Relaxed crystal structures

TbIrP (I41md), relaxed in r2SCAN:
{"group": "I4_1md", "cell": {"a": 3.978, "c": 14.189}, "sites": [["Tb", "4a", 0, 0, 0], ["Ir", "4a", 0, 0, 0.5876], ["P", "4a", 0, 0, 0.4227]]}

TbIr2P (Pnma), relaxed in r2SCAN:
{"group": "Pnma", "cell": {"a": 7.181, "b": 6.823, "c": 5.354}, "sites": [["Tb", "4c", 0.02, 0.25, 0.6199], ["Ir", "8d", 0.1766, 0.0471, 0.0954], ["P", "4c", 0.3786, 0.25, 0.3715]]}

TbIr2P (P21/c), no spin, relaxed in r2SCAN:
{"group": "P2_1/c", "cell": {"a": 6.854, "b": 5.343, "c": 7.496, "beta": 95.22}, "sites": [["Tb", "4e", 0.2484, 0.6302, 0.0175], ["Ir", "4e", 0.0174, 0.0424, 0.2026], ["Ir", "4e", 0.4173, 0.1033, 0.1502], ["P", "4e", 0.285, 0.3638, 0.3539]]}

TbRu2P (Pnma), relaxed in r2SCAN:
{"group": "Pnma", "cell": {"a": 6.842, "b": 6.945, "c": 5.394}, "sites": [["Tb", "4c", 0.0159, 0.25, 0.1223], ["Ru", "8d", 0.1734, 0.0474, 0.6137], ["P", "4c", 0.386, 0.25, 0.8777]]}

TbOs2P (P21/c), no spin, relaxed in r2SCAN:
{"group": "P2_1/c", "cell": {"a": 6.866, "b": 5.213, "c": 7.503, "beta": 95.01}, "sites": [["Tb", "4e", 0.248, 0.6207, 0.0198], ["Os", "4e", 0.0401, 0.0788, 0.2014], ["Os", "4e", 0.4276, 0.1013, 0.1506], ["P", "4e", 0.2674, 0.3699, 0.3644]]}

TbNiP (P63/mmc), relaxed in r2SCAN:
{"group": "P6_3/mmc", "cell": {"a": 3.875, "c": 7.784}, "sites": [["Tb", "2a", 0, 0, 0], ["Ni", "2c", "1/3", "2/3", 0.25], ["P", "2d", "1/3", "2/3", 0.75]]}

TbNi2P (Pnma), relaxed in r2SCAN:
{"group": "Pnma", "cell": {"a": 7.131, "b": 6.239, "c": 5.204}, "sites": [["Tb", "4c", 0.0392, 0.25, 0.1422], ["Ni", "8d", 0.1756, 0.0538, 0.593], ["P", "4c", 0.3794, 0.25, 0.8506]]}

TbCo2P (Pnma), no spin, relaxed in r2SCAN:
{"group": "Pnma", "cell": {"a": 6.89, "b": 6.213, "c": 5.236}, "sites": [["Tb", "4c", 0.0286, 0.25, 0.1385], ["Co", "8d", 0.167, 0.0552, 0.5956], ["P", "4c", 0.3779, 0.25, 0.8569]]}

TbCoP (P63/mmc), no spin, relaxed in r2SCAN:
{"group": "P6_3/mmc", "cell": {"a": 3.801, "c": 8.066}, "sites": [["Tb", "2a", 0, 0, 0], ["Co", "2c", "1/3", "2/3", 0.25], ["P", "2d", "1/3", "2/3", 0.75]]}

Tb3Ni4P4 (Immm), relaxed in r2SCAN:
{"group": "Immm", "cell": {"a": 3.89, "b": 3.856, "c": 22.713}, "sites": [["Tb", "2a", 0, 0, 0], ["Tb", "4j", 0.5, 0, 0.3505], ["Ni", "4j", 0.5, 0, 0.0957], ["Ni", "4i", 0, 0, 0.2504], ["P", "4j", 0.5, 0, 0.1942], ["P", "4i", 0, 0, 0.4481]]}

TbBeP (P63/mmc), relaxed in r2SCAN:
{"group": "P6_3/mmc", "cell": {"a": 3.686, "c": 8.135}, "sites": [["Tb", "2a", 0, 0, 0], ["Be", "2c", "1/3", "2/3", 0.25], ["P", "2d", "1/3", "2/3", 0.75]]}
